Relaxed point defects in N2MgLi4 (C2/m)

Each is one defect in a periodic cell, named by the atoms that it adds and removes. Nearby atoms may have rearranged, and its site needn't be the most stable one. Unless it was free, the lattice is the bulk crystal's, which may come from another functional.

N in place of one Mg atom (Li48Mg11N25, charge +3), loosely relaxed in r2SCAN:
84
Lattice="5.7534 -5.3821 6.0743 5.7534 5.3821 6.0743 -7.7084 -5.3821 6.191" pbc="T T T"
Li 1.154 -0.339 3.24
Li -1.13 -1.893 3.8
N 0.845 -1.972 4.231
Li 2.485 1.546 4.64
Li 2.671 -1.938 4.733
Li -4.051 -3.507 4.848
N 4.585 -1.832 4.922
N 4.419 1.688 4.859
N -2.074 -3.517 4.991
Mg 0.078 -3.607 5.311
Li 4.077 3.534 5.326
Li 4.239 -3.632 5.655
Li 4.073 -0.08 5.727
Li -2.435 -1.79 5.805
Li 0.522 -1.135 5.991
Li 0.847 -5.41 6.918
Mg 4.838 -5.519 7.012
Mg 4.716 1.814 7.016
Mg 4.815 -1.834 7.112
Mg -1.847 -3.583 7.166
N -6.531 -5.442 7.416
N 0.252 -3.656 7.417
Li 2.148 -3.277 7.445
N 0.275 0.037 7.529
Li 2.151 0.095 7.535
Li -4.596 -5.435 7.67
N 4.023 -3.685 7.816
N -2.717 -1.746 7.836
N 4.006 0.012 7.886
N 3.967 3.567 7.927
N -2.698 -5.36 7.967
Li 6.116 -3.68 8.172
Li 6.019 0.073 8.189
Li 6.177 3.417 8.209
Li -0.146 -1.853 8.266
Li -0.707 -5.273 8.55
Li 3.245 -5.426 8.698
Li -3.394 -7.31 9.126
Li -3.352 -3.576 9.07
Li 3.264 -1.378 9.109
Li 7.261 -1.363 9.127
Li 3.339 1.904 9.073
Li 7.076 1.701 9.237
Li 0.518 -7.027 9.317
Li 0.49 -3.638 9.406
Li 0.479 -0.013 9.487
Li 4.094 -3.308 9.722
Li -2.123 -1.731 9.797
Li 4.515 0.249 9.901
Li -2.544 -5.454 10.031
N 6.563 0.006 10.363
N -0.165 -9.008 10.537
N -0.105 -5.413 10.523
N 5.992 -4.1 10.46
N -0.195 -1.84 10.488
N 5.134 -4.935 10.81
N 3.91 -5.2 10.851
N 10.343 -0.035 10.924
Li 1.713 -5.359 11.023
Li 1.639 -1.853 10.954
N 3.587 -1.822 11.047
Li 8.379 0.105 10.981
Mg -1.017 -7.22 11.276
Mg -1.091 -3.639 11.263
Mg 5.608 -1.528 11.311
Mg -1.013 -0.036 11.309
Li 3.119 0.028 11.784
Li 3.172 -3.501 11.976
Li 6.127 -3.764 12.582
Li -0.276 -1.842 12.646
Li -0.24 -9.029 12.678
Li -0.285 -5.42 12.683
N 6.003 -1.884 13.338
Mg 3.874 -1.762 13.317
N -0.844 -3.637 13.401
Li 7.924 -2.066 13.415
Li 1.187 -7.265 13.514
N -0.766 -7.226 13.484
Mg 4.012 -5.362 13.625
Li 1.105 -3.607 13.625
N 3.003 -3.596 13.975
Li 5.45 -3.528 14.604
Li 2.184 -5.436 15.187
Li 3.479 -3.681 16.044

N in place of one Mg atom (Li48Mg11N25, charge -1, atomic moments summing to 1.3 μB), loosely relaxed in r2SCAN:
84
Lattice="5.7534 -5.3821 6.0743 5.7534 5.3821 6.0743 -7.7084 -5.3821 6.191" pbc="T T T"
Li 0.623 -1.782 2.191
Li 0.986 -0.004 3.61
Li -1.159 -1.696 3.762
N 0.835 -1.947 4.21
Li 2.629 -1.791 4.712
Li 2.63 1.78 4.718
Li -4.052 -3.501 4.775
N 4.562 -1.786 4.904
N 4.565 1.777 4.905
N -2.138 -3.566 5.013
Mg 0.014 -3.595 5.222
Li 4.16 -3.598 5.55
Li 4.16 3.589 5.548
Li 4.124 -0.005 5.7
Li -2.535 -1.759 5.774
Li 0.316 -1.162 5.961
Li 0.773 -5.385 6.704
Mg 4.835 -5.386 7.081
Mg 4.846 -1.839 7.076
Mg 4.845 1.831 7.076
Mg -1.884 -3.571 7.168
Li 2.091 -3.238 7.336
N -6.535 -5.383 7.356
N 0.205 -3.638 7.367
N 0.38 -0.005 7.586
Li 2.232 -0.001 7.575
Li -4.675 -5.382 7.829
N 3.958 -3.602 7.832
N 3.958 3.595 7.832
N -2.729 -1.754 7.896
N 4.107 -0.004 7.915
N -2.758 -5.392 7.95
Li 6.379 -3.609 8.266
Li -0.097 -1.855 8.332
Li -0.72 -5.394 8.379
Li 6.063 -0.005 8.435
Li 3.026 -5.385 8.654
Li -3.351 -7.234 9.117
Li -3.359 -3.517 9.12
Li 3.483 -1.829 9.092
Li 3.488 1.822 9.096
Li 0.418 -7.017 9.324
Li 0.416 -3.768 9.321
Li 7.128 -1.759 9.273
Li 7.125 1.75 9.273
Li 0.502 -0.004 9.508
Li 4.594 -3.685 9.838
Li -2.17 -1.719 9.864
Li -2.396 -5.378 10.014
Li 4.404 -0.007 10.066
N 6.591 -3.443 10.284
N -0.327 -5.386 10.438
N 6.535 -0.003 10.434
N -0.166 -8.966 10.498
N -0.166 -1.802 10.5
N 3.175 -5.394 10.687
Li 1.703 -1.896 10.848
Li 8.379 -0.004 10.891
Li 1.367 -5.39 11.096
N 3.618 -1.835 11.084
Mg -1.054 -7.199 11.26
N 4.297 -5.388 11.34
Mg -1.05 -3.57 11.262
Mg 5.772 -1.796 11.295
Mg -1.029 -0.002 11.3
Li 3.217 -3.643 11.847
Li 3.034 -0.008 11.879
Li 6.063 -4.236 12.03
Li -0.188 -8.99 12.619
Li -0.184 -1.776 12.621
Li -0.494 -5.384 12.752
Mg 3.869 -1.828 13.236
N -0.739 -7.206 13.418
N -0.739 -3.562 13.419
Li 7.844 -2.152 13.411
N 5.957 -1.75 13.441
Li 1.167 -7.166 13.601
Mg 4.085 -5.389 13.56
Li 1.169 -3.604 13.607
N 3.027 -3.643 13.967
Li 5.649 -3.538 14.402
Li 2.253 -5.39 15.155
Li 3.575 -3.669 15.937
N 2.643 -5.387 17.106

N in place of one Mg atom (Li48Mg11N25, charge -3), loosely relaxed in r2SCAN:
84
Lattice="5.7534 -5.3821 6.0743 5.7534 5.3821 6.0743 -7.7084 -5.3821 6.191" pbc="T T T"
Li 0.694 -1.741 2.225
Li -1.089 -1.653 3.848
Li 0.735 0.002 3.861
N 0.896 -1.993 4.224
Li -4.043 -3.424 4.727
Li 2.648 -1.747 4.723
Li 2.647 1.736 4.72
N 4.559 -1.802 4.918
N 4.558 1.793 4.916
N -2.127 -3.603 4.992
Mg 0.037 -3.629 5.205
Li 4.13 -3.599 5.575
Li -2.531 -1.692 5.644
Li 4.124 3.593 5.564
Li 4.163 -0.004 5.741
Li 0.253 -1.178 5.968
Li 0.809 -5.393 6.782
Mg 4.818 -5.389 7.112
Mg -1.907 -3.545 7.122
Mg 4.884 -1.855 7.085
Mg 4.885 1.854 7.081
N -6.542 -5.384 7.353
N 0.191 -3.648 7.356
Li 2.089 -3.248 7.365
N 0.374 -0.005 7.586
Li 2.235 -0.007 7.599
Li -4.72 -5.387 7.925
N -2.802 -5.395 7.914
N 3.98 -3.593 7.855
N 4.14 -0.002 7.882
N 3.978 3.585 7.856
N -2.68 -1.767 7.955
Li 6.439 -3.643 8.297
Li -0.202 -1.858 8.349
Li -0.823 -5.385 8.362
Li 6.084 0.001 8.438
Li 3.162 -5.384 8.937
Li -3.352 -7.331 9.104
Li -3.355 -3.434 9.107
Li 3.528 -1.912 9.098
Li 3.535 1.896 9.097
Li 7.207 -1.76 9.249
Li 0.461 -6.931 9.292
Li 0.467 -3.855 9.294
Li 7.199 1.755 9.254
Li 0.479 -0.016 9.513
Li 4.667 -3.734 9.932
Li -2.161 -1.698 9.899
Li -2.466 -5.386 9.994
Li 4.357 -0.002 10.043
N 6.649 -3.389 10.3
N -0.471 -5.387 10.379
N 6.56 -0.002 10.392
N -0.175 -8.988 10.52
N -0.172 -1.783 10.52
Li 1.711 -1.979 10.808
Li 8.389 0.002 10.846
N 2.887 -5.393 10.884
N 10.341 -0.003 10.934
Li 1.221 -5.392 11.032
N 3.628 -1.8 11.063
Mg -1.061 -7.206 11.227
N 4.3 -5.393 11.154
Mg -1.062 -3.565 11.226
Mg 5.788 -1.753 11.274
Mg -1.036 -0.003 11.336
Li 3.22 -3.711 11.719
Li 2.974 -0.01 11.863
Li 6.029 -4.153 12.088
Li -0.146 -8.984 12.617
Li -0.149 -1.786 12.617
Li -0.525 -5.383 12.715
Mg 3.854 -1.856 13.193
Mg 4.05 -5.392 13.335
N -0.704 -7.203 13.4
N -0.703 -3.563 13.401
Li 7.848 -2.147 13.444
N 5.949 -1.763 13.423
Li 1.249 -7.057 13.453
Li 1.25 -3.712 13.459
N 3.078 -3.632 14.03
Li 5.542 -3.547 14.442
Li 2.358 -5.387 15.132
Li 3.582 -3.692 15.98

N in place of one Mg atom (Li48Mg11N25, charge +2, atomic moments summing to 0.7 μB), loosely relaxed in r2SCAN:
84
Lattice="5.7534 -5.3821 6.0743 5.7534 5.3821 6.0743 -7.7084 -5.3821 6.191" pbc="T T T"
N 1.157 -0.066 1.239
Li 1.078 -0.302 3.298
Li -1.111 -1.849 3.829
N 0.89 -2.024 4.213
Li 2.694 -1.941 4.734
Li 2.429 1.536 4.655
Li -4.046 -3.508 4.857
N 4.601 -1.826 4.913
N 4.398 1.677 4.86
N -2.065 -3.515 4.996
Mg 0.087 -3.609 5.316
Li 4.097 3.53 5.282
Li 4.242 -3.631 5.648
Li 4.071 -0.079 5.737
Li -2.427 -1.754 5.777
Li 0.509 -1.034 5.909
Li 0.797 -5.443 6.876
Mg 4.816 -5.529 7.002
Mg 4.714 1.824 7.02
Mg 4.811 -1.844 7.106
Mg -1.854 -3.568 7.167
N 0.237 -3.682 7.427
Li 2.137 -3.319 7.421
N 0.29 0.022 7.569
Li 2.154 0.092 7.564
Li -4.62 -5.435 7.7
N 4.008 -3.682 7.789
N -2.718 -1.735 7.833
N 4.01 0.014 7.882
N 3.974 3.57 7.949
N -2.715 -5.353 7.972
Li 6.076 -3.683 8.236
Li -0.117 -1.857 8.247
Li 6.009 0.058 8.191
Li 6.208 3.417 8.223
Li -0.733 -5.244 8.557
Li 3.276 -5.409 8.758
Li -3.387 -7.322 9.118
Li -3.364 -3.557 9.076
Li 3.272 -1.395 9.102
Li 7.274 -1.373 9.121
Li 3.371 1.921 9.091
Li 7.089 1.662 9.24
Li 0.529 -6.996 9.295
Li 0.501 -3.648 9.411
Li 0.466 -0.035 9.506
Li 4.097 -3.349 9.739
Li -2.079 -1.7 9.762
Li 4.502 0.211 9.934
Li -2.583 -5.457 10.026
N 6.552 -0.029 10.378
N -0.078 -5.409 10.525
N 5.94 -4.027 10.475
N -0.196 -1.846 10.505
N -0.161 -9.019 10.556
N 3.878 -5.14 10.871
N 5.174 -5.001 10.861
Li 1.778 -5.321 11.005
Li 1.635 -1.828 10.961
N 3.562 -1.765 11.046
Li 8.378 0.097 10.981
Mg -1.006 -7.218 11.267
Mg -1.091 -3.644 11.261
Mg 5.614 -1.628 11.263
Mg -1.022 -0.04 11.328
Li 3.114 0.043 11.803
Li 3.2 -3.478 11.933
Li 6.119 -3.806 12.554
Li -0.29 -1.849 12.648
Li -0.274 -9.029 12.708
Li -0.284 -5.421 12.677
N 5.996 -1.915 13.328
Mg 3.874 -1.747 13.313
N -0.841 -3.643 13.401
Li 7.927 -2.054 13.417
Li 1.191 -7.257 13.491
N -0.762 -7.224 13.482
Mg 4.014 -5.351 13.558
Li 1.112 -3.608 13.603
N 3.004 -3.589 13.961
Li 5.49 -3.542 14.608
Li 2.211 -5.429 15.161
Li 3.499 -3.687 16.028
N 2.636 -5.416 17.101

N in place of one Mg atom (Li48Mg11N25, charge -2, atomic moments summing to 0.7 μB), loosely relaxed in r2SCAN:
84
Lattice="5.7534 -5.3821 6.0743 5.7534 5.3821 6.0743 -7.7084 -5.3821 6.191" pbc="T T T"
Li 0.598 -1.798 2.195
Li 1.04 -0.004 3.563
Li -1.155 -1.587 3.817
N 0.858 -1.949 4.192
Li 2.628 -1.788 4.738
Li 2.628 1.775 4.74
Li -4.038 -3.451 4.766
N 4.558 -1.788 4.913
N 4.559 1.775 4.914
N -2.127 -3.59 5.016
Mg 0.018 -3.587 5.207
Li 4.168 -3.599 5.557
Li 4.168 3.588 5.556
Li -2.514 -1.698 5.691
Li 4.123 -0.006 5.704
Li 0.249 -1.126 5.918
Li 0.756 -5.386 6.694
Mg 4.824 -5.387 7.094
Mg 4.852 -1.833 7.072
Mg 4.85 1.822 7.074
Mg -1.893 -3.542 7.15
Li 2.093 -3.232 7.338
N -6.537 -5.385 7.381
N 0.206 -3.641 7.369
N 0.384 -0.002 7.594
Li 2.235 -0.004 7.6
Li -4.674 -5.384 7.836
N 3.972 -3.6 7.834
N 3.97 3.59 7.833
N -2.767 -5.389 7.942
N -2.735 -1.752 7.934
N 4.12 -0.007 7.903
Li 6.35 -3.594 8.271
Li -0.098 -1.852 8.329
Li -0.757 -5.388 8.366
Li 6.061 -0.006 8.458
Li 2.991 -5.384 8.714
Li -3.367 -7.282 9.122
Li -3.369 -3.485 9.124
Li 3.535 -1.901 9.115
Li 3.533 1.892 9.114
Li 0.442 -6.972 9.318
Li 0.439 -3.801 9.319
Li 7.173 -1.767 9.264
Li 7.169 1.756 9.264
Li 0.503 -0.005 9.524
Li 4.6 -3.804 9.896
Li -2.157 -1.699 9.868
Li -2.42 -5.384 10.004
Li 4.366 -0.003 10.073
N 6.613 -3.44 10.267
N -0.369 -5.386 10.419
N 6.553 -0.003 10.433
N -0.166 -8.979 10.518
N -0.165 -1.791 10.518
N 3.09 -5.389 10.713
Li 1.717 -1.943 10.839
Li 8.388 -0.005 10.901
Li 1.342 -5.387 11.07
N 3.628 -1.807 11.091
Mg -1.058 -7.203 11.249
Mg -1.056 -3.568 11.249
Mg 5.773 -1.801 11.279
Mg -1.028 -0.004 11.331
N 4.284 -5.388 11.375
Li 3.238 -3.698 11.766
Li 3.02 -0.006 11.889
Li 6.002 -4.253 11.999
Li -0.181 -8.987 12.633
Li -0.178 -1.783 12.634
Li -0.527 -5.386 12.743
Mg 3.86 -1.852 13.225
N -0.734 -7.204 13.411
N -0.734 -3.566 13.41
Li 7.845 -2.158 13.41
N 5.958 -1.749 13.441
Li 1.187 -7.14 13.547
Mg 4.077 -5.388 13.509
Li 1.187 -3.632 13.551
N 3.02 -3.642 14.008
Li 5.653 -3.538 14.408
Li 2.266 -5.388 15.153
Li 3.592 -3.691 15.944
N 2.647 -5.388 17.12

Li in place of one N atom (Li49Mg12N23, charge +4), loosely relaxed in r2SCAN:
84
Lattice="5.7534 -5.3821 6.0743 5.7534 5.3821 6.0743 -7.7084 -5.3821 6.191" pbc="T T T"
Li 0.28 -1.651 2.36
Li 1.462 -0.003 3.234
Li -1.375 -1.756 3.885
N 0.777 -1.79 4.307
Li 2.651 -1.864 4.599
Li 2.651 1.854 4.608
Li -4.095 -3.723 4.858
N 4.603 -1.692 4.929
N 4.601 1.679 4.934
N -2.165 -3.607 4.961
Mg -0.044 -3.581 5.093
Mg -0.046 0 5.136
Li 4.15 -3.59 5.485
Li 4.154 3.581 5.491
Li -2.63 -1.828 5.661
Li 3.694 -0.006 5.757
Li 5.819 -0.009 6.198
Li 0.722 -5.383 6.451
Li 0.803 -1.787 6.489
Mg 4.808 -5.387 7.003
Mg -1.864 -3.578 7.111
Mg 4.75 -1.883 7.089
Mg 4.746 1.876 7.094
N 0.261 -3.59 7.291
N 0.2 -0.002 7.272
N -6.488 -5.383 7.42
Li 2.21 -3.68 7.386
Li -4.485 -5.386 7.652
Li 2.127 0.002 7.652
N 4.057 -0.005 7.806
N 4.033 -3.63 7.886
N -2.709 -1.779 7.898
N 4.034 3.623 7.885
N -2.605 -5.386 7.992
Li -0.546 -5.383 8.191
Li -0.637 -1.689 8.19
Li 6.01 -3.748 8.457
Li 5.964 -0.009 8.467
Li 3.415 -5.384 8.977
Li 0.616 -7.694 9.116
Li -3.142 -7.314 9.117
Li -3.151 -3.444 9.121
Li 0.617 -3.071 9.121
Li 3.382 -1.868 9.062
Li 3.376 1.881 9.068
Li 7.129 -1.811 9.179
Li 7.119 1.797 9.184
Li 0.353 -0.005 9.281
Li -2.209 -1.516 9.84
Li 4.295 0.004 9.946
Li -2.779 -5.383 10.007
Li 4.356 -3.623 9.973
N -0.173 -9.039 10.363
N 6.531 -3.593 10.385
N -0.172 -1.728 10.379
N 6.536 0.001 10.357
Li 8.402 -0.004 10.739
Li 1.673 -5.383 10.855
Li 1.663 -1.664 10.93
N 3.547 -5.384 10.984
N 3.588 -1.785 11.031
Mg 5.71 -1.8 11.164
Mg -1.108 -7.511 11.291
Mg -1.109 -3.267 11.287
Mg -0.941 0.006 11.347
Li 3.111 -3.559 11.749
Li 3.218 -0.005 11.823
Li 6.551 -3.595 12.562
Li -0.294 -8.998 12.938
Li -0.289 -1.759 12.896
Mg 3.797 -5.385 13.11
Mg 3.894 -1.809 13.18
N -0.735 -7.081 13.302
Li 0.112 -5.374 13.337
N -0.742 -3.672 13.305
N 6.018 -1.792 13.363
Li 1.244 -7.368 13.518
Li 1.236 -3.381 13.539
Li 7.965 -1.705 13.457
N 3.042 -3.607 13.968
Li 5.118 -3.704 14.268
Li 2.292 -5.386 15.047
Li 3.538 -3.864 15.908
N 2.681 -5.385 17.08

Li in place of one N atom (Li49Mg12N23, charge -2), loosely relaxed in r2SCAN:
84
Lattice="5.7534 -5.3821 6.0743 5.7534 5.3821 6.0743 -7.7084 -5.3821 6.191" pbc="T T T"
N 1.168 -0.007 1.235
Li 0.451 -1.82 2.221
Li 1.345 -0.013 3.235
Li -1.165 -1.615 3.797
N 0.794 -1.779 4.359
Li -4.171 -3.531 4.805
Li 2.638 -1.768 4.796
Li 2.643 1.759 4.802
N 4.589 -1.804 4.917
N 4.595 1.776 4.921
N -2.193 -3.63 4.954
Mg -0.097 -3.586 5.131
Li -2.79 -1.765 5.191
Mg 0.047 0.022 5.274
Li 4.136 -0.013 5.697
Li 4.028 -3.599 5.76
Li 4.046 3.574 5.763
Li 0.859 -5.345 6.445
Li 0.651 -1.847 6.706
Mg 4.811 -5.392 7.145
Mg -2.01 -3.389 7.052
Mg 4.867 -1.801 7.088
Mg 4.867 1.771 7.094
N 0.147 -3.659 7.314
N 0.199 0.004 7.433
Li -4.648 -5.379 7.629
Li 2.164 0.014 7.593
Li 2.166 -3.653 7.691
Li -0.925 -5.328 7.782
N -2.808 -5.373 7.866
N 4.096 -3.568 7.872
N 4.048 -0.017 7.885
N 4.118 3.546 7.857
N -2.769 -1.74 8.059
Li 6.19 -3.586 8.316
Li -0.799 -1.548 8.526
Li 6.002 -0.012 8.534
Li 0.625 -5.486 8.905
Li -3.37 -7.271 9.102
Li -3.345 -3.515 9.1
Li 3.413 -1.928 9.069
Li 3.406 1.964 9.069
Li 0.417 -7.674 9.245
Li 3.268 -5.3 9.155
Li 0.402 -3.194 9.247
Li 7.228 -1.825 9.281
Li 7.224 1.793 9.289
Li 0.481 -0.029 9.486
Li -2.509 -5.392 9.939
Li 4.568 -3.674 9.926
Li 4.174 0.01 9.993
Li -2.415 -1.795 10.134
N 6.551 -3.564 10.442
N 6.536 0.024 10.442
N -0.323 -9.095 10.498
N -0.309 -1.704 10.498
Li 8.389 -0.016 10.763
Li 1.68 -5.335 10.948
Li 1.604 -1.926 10.866
N 3.592 -1.757 11.045
N 10.25 -0.011 11.037
N 3.757 -5.373 11.07
Mg 5.683 -1.745 11.223
Mg -0.945 -7.216 11.286
Mg -0.952 -3.565 11.298
Mg -1.122 -0.017 11.327
Li 3.046 -3.6 11.459
Li 3.047 -0.007 11.876
Li -0.296 -9.015 12.692
Li -0.262 -1.767 12.692
Li 6.399 -3.495 12.806
Li -0.362 -5.393 12.999
Mg 3.746 -5.417 13.11
Mg 3.788 -1.938 13.176
N 5.934 -1.65 13.411
N -0.752 -7.218 13.499
Li 1.209 -7.183 13.452
N -0.748 -3.567 13.504
Li 1.21 -3.601 13.462
Li 7.952 -1.686 13.773
N 3.004 -3.648 14.098
Li 4.926 -3.918 14.612
Li 2.433 -5.386 15.177
Li 3.339 -3.597 16.215

Li in place of one N atom (Li49Mg12N23, charge -4), loosely relaxed in r2SCAN:
84
Lattice="5.7534 -5.3821 6.0743 5.7534 5.3821 6.0743 -7.7084 -5.3821 6.191" pbc="T T T"
Li 0.478 -1.827 2.181
Li 1.348 -0.014 3.229
Li -1.15 -1.54 3.725
N 0.801 -1.746 4.32
Li -4.192 -3.543 4.809
Li 2.623 -1.771 4.824
Li 2.66 1.751 4.799
N -2.225 -3.637 4.915
N 4.571 -1.813 4.903
N 4.593 1.76 4.913
Li -2.851 -1.742 5.015
Mg -0.125 -3.533 5.114
Mg 0.037 0.043 5.29
Li 4.149 -0.02 5.692
Li 4.024 -3.607 5.773
Li 4.051 3.559 5.765
Li 0.882 -5.271 6.494
Li 0.712 -1.812 6.726
Mg -2.051 -3.352 7
Mg 4.865 -1.806 7.081
Mg 4.907 1.761 7.084
Mg 4.795 -5.4 7.156
N 0.062 -3.569 7.237
N -6.535 -5.4 7.424
N 0.178 0.035 7.426
Li -4.634 -5.332 7.622
Li 2.177 -0.063 7.634
Li 2.156 -3.611 7.689
Li -0.89 -5.246 7.812
N 4.156 3.517 7.841
N -2.796 -5.377 7.86
N 4.136 -3.568 7.906
N 4.088 -0.003 7.877
N -2.743 -1.767 8.126
Li 6.167 -3.586 8.302
Li -0.766 -1.608 8.488
Li 6.054 -0.039 8.496
Li 0.63 -5.674 8.988
Li 3.386 -1.921 9.046
Li 3.404 1.951 9.022
Li -3.404 -7.3 9.075
Li 3.238 -5.134 9.139
Li -3.349 -3.489 9.085
Li 0.42 -7.788 9.21
Li 0.425 -3.246 9.187
Li 7.266 -1.874 9.255
Li 7.229 1.785 9.276
Li 0.476 -0.072 9.492
Li -2.503 -5.408 9.91
Li 4.579 -3.603 9.964
Li 4.231 0.011 9.978
Li -2.388 -1.799 10.134
N 6.515 0.067 10.433
N -0.341 -9.122 10.5
N 6.578 -3.545 10.453
N -0.299 -1.727 10.522
Li 1.637 -1.976 10.779
Li 8.366 -0.029 10.816
N 3.769 -5.354 11.02
Li 1.677 -5.29 10.956
N 10.25 -0.02 11.042
N 3.632 -1.769 11.057
Mg -0.939 -7.223 11.286
Mg -0.941 -3.576 11.296
Mg 5.727 -1.712 11.256
Mg -1.125 -0.033 11.349
Li 3.085 -3.598 11.556
Li 3.051 -0.021 11.854
Li -0.272 -9.013 12.714
Li -0.191 -1.779 12.686
Li 6.438 -3.482 12.848
Li -0.275 -5.41 12.965
Mg 3.681 -5.467 13.078
Mg 3.837 -1.911 13.212
Li 1.244 -7.11 13.382
Li 1.233 -3.718 13.43
N 5.955 -1.629 13.417
N -0.771 -7.229 13.494
N -0.728 -3.557 13.485
Li 7.992 -1.594 13.796
N 3.019 -3.619 14.102
Li 4.883 -3.987 14.612
Li 2.385 -5.403 15.18
Li 3.338 -3.603 16.214

Li in place of one N atom (Li49Mg12N23, charge +3, atomic moments summing to 0.4 μB), loosely relaxed in r2SCAN:
84
Lattice="5.7534 -5.3821 6.0743 5.7534 5.3821 6.0743 -7.7084 -5.3821 6.191" pbc="T T T"
Li 0.285 -1.665 2.363
Li 1.463 -0.005 3.228
Li -1.384 -1.759 3.896
N 0.784 -1.79 4.31
Li 2.658 -1.863 4.608
Li 2.658 1.852 4.616
Li -4.102 -3.706 4.844
N 4.615 -1.695 4.928
N 4.614 1.683 4.932
N -2.17 -3.6 4.951
Mg -0.042 -3.576 5.102
Mg -0.042 -0.001 5.137
Li 4.168 -3.584 5.488
Li 4.173 3.575 5.49
Li -2.652 -1.819 5.671
Li 3.715 -0.007 5.747
Li 5.82 -0.005 6.201
Li 0.677 -5.383 6.477
Li 0.793 -1.786 6.497
Mg 4.81 -5.386 7.001
Mg -1.864 -3.584 7.102
Mg 4.771 -1.888 7.086
Mg 4.769 1.878 7.091
N 0.254 -3.579 7.283
N 0.207 -0.001 7.277
N -6.499 -5.383 7.411
Li 2.201 -3.677 7.386
Li -4.505 -5.385 7.628
Li 2.132 0.002 7.648
N 4.062 -0.006 7.803
N 4.031 -3.631 7.886
N -2.711 -1.785 7.901
N 4.03 3.624 7.884
N -2.627 -5.386 7.974
Li -0.62 -1.706 8.211
Li -0.541 -5.383 8.285
Li 6.01 -0.008 8.447
Li 6.018 -3.736 8.457
Li 3.427 -5.384 8.976
Li 0.593 -7.615 9.144
Li -3.153 -7.296 9.11
Li -3.161 -3.462 9.114
Li 0.594 -3.15 9.15
Li 3.384 -1.865 9.05
Li 3.378 1.876 9.054
Li 7.126 -1.809 9.184
Li 7.118 1.795 9.189
Li 0.343 -0.003 9.29
Li -2.204 -1.55 9.856
Li 4.314 0.003 9.941
Li -2.727 -5.383 10.006
Li 4.349 -3.621 9.982
N -0.184 -9.031 10.371
N 6.538 -3.595 10.387
N -0.185 -1.732 10.383
N 6.523 0.001 10.37
Li 1.682 -5.386 10.768
Li 8.391 -0.005 10.757
Li 1.654 -1.679 10.916
N 3.562 -5.384 10.991
N 3.584 -1.789 11.024
Mg 5.713 -1.806 11.171
Mg -1.048 -7.417 11.264
Mg -1.05 -3.354 11.264
Mg -0.947 0.007 11.332
Li 3.088 -3.568 11.755
Li 3.198 -0.004 11.814
Li 6.542 -3.596 12.57
Li -0.343 -8.988 12.906
Li -0.338 -1.771 12.871
Mg 3.807 -5.385 13.123
Li 0.139 -5.375 13.212
Mg 3.892 -1.804 13.174
N -0.749 -7.085 13.333
N -0.753 -3.669 13.336
N 6.009 -1.803 13.353
Li 1.227 -7.377 13.546
Li 7.956 -1.708 13.455
Li 1.222 -3.375 13.563
N 3.042 -3.602 13.972
Li 5.134 -3.683 14.287
Li 2.298 -5.385 15.06
Li 3.542 -3.829 15.926
N 2.67 -5.385 17.085

Li in place of one N atom (Li49Mg12N23, charge +1, atomic moments summing to 0.3 μB), loosely relaxed in r2SCAN:
84
Lattice="5.7534 -5.3821 6.0743 5.7534 5.3821 6.0743 -7.7084 -5.3821 6.191" pbc="T T T"
Li 0.381 -1.78 2.304
Li 1.328 0.004 3.198
Li -1.35 -1.774 3.876
N 0.802 -1.787 4.333
Li -4.1 -3.546 4.828
Li 2.638 -1.816 4.837
Li 2.616 1.833 4.842
N 4.589 1.702 4.876
N -2.141 -3.621 4.977
Mg -0.033 -3.579 5.125
Mg -0.027 -0.003 5.157
Li 4.19 -3.563 5.595
Li -2.675 -1.803 5.64
Li 4.185 3.577 5.596
Li 4.319 0.001 5.826
Li 0.821 -5.385 6.407
Li 0.702 -1.801 6.573
Mg 4.856 -5.378 7.054
Mg -1.861 -3.587 7.134
Mg 4.867 -1.813 7.138
Mg 4.853 1.821 7.137
N 0.27 -3.603 7.292
N 0.231 -0.002 7.306
N -6.46 -5.395 7.414
Li -4.497 -5.446 7.503
Li 2.205 -3.629 7.496
Li 2.185 0.003 7.484
N 4.062 -3.591 7.868
N -2.678 -1.77 7.94
N 4.061 -0.001 7.905
N 4.06 3.602 7.869
N -2.68 -5.39 8.076
Li -0.299 -5.374 8.177
Li -0.627 -1.675 8.337
Li 6.097 -3.589 8.405
Li 6.112 0.006 8.463
Li 3.402 -5.388 9.022
Li -3.257 -7.43 9.093
Li -3.215 -3.33 9.106
Li 3.386 -1.783 9.063
Li 3.38 1.781 9.068
Li 0.499 -7.498 9.247
Li 0.504 -3.268 9.25
Li 7.225 -1.827 9.271
Li 0.45 -0.005 9.34
Li 7.222 1.836 9.256
Li -1.839 -5.491 9.918
Li -3.754 -5.341 9.89
Li 4.383 -3.614 9.964
Li -2.208 -1.578 9.956
Li 4.395 0.003 9.976
N -0.194 -9.067 10.385
N 6.539 -3.596 10.412
N -0.211 -1.709 10.426
N 6.572 -0.002 10.42
Li 1.64 -5.391 10.809
Li 8.445 0.008 10.764
Li 1.651 -1.843 10.901
N 3.631 -5.386 11.016
N -3.074 -7.075 11.053
N 3.605 -1.77 11.052
Mg 5.712 -1.803 11.198
Mg -0.982 -3.428 11.319
Mg -0.938 0.02 11.335
Mg -0.933 -7.4 11.366
Li 3.074 -3.587 11.725
Li 3.148 -0.003 11.752
Li 6.446 -3.582 12.64
Li -0.411 -5.389 12.85
Li -0.243 -1.779 12.821
Li -0.161 -9.008 12.964
Mg 3.835 -5.387 13.132
Mg 3.893 -1.8 13.211
N 6.022 -1.776 13.365
N -0.743 -7.212 13.49
Li 1.232 -7.101 13.495
N -0.758 -3.566 13.465
Li 1.213 -3.639 13.475
Li 7.957 -1.757 13.568
N 3.063 -3.614 14.006
Li 5.133 -3.718 14.404
Li 2.383 -5.363 15.097
Li 3.547 -3.764 16.018
N 2.674 -5.37 17.141
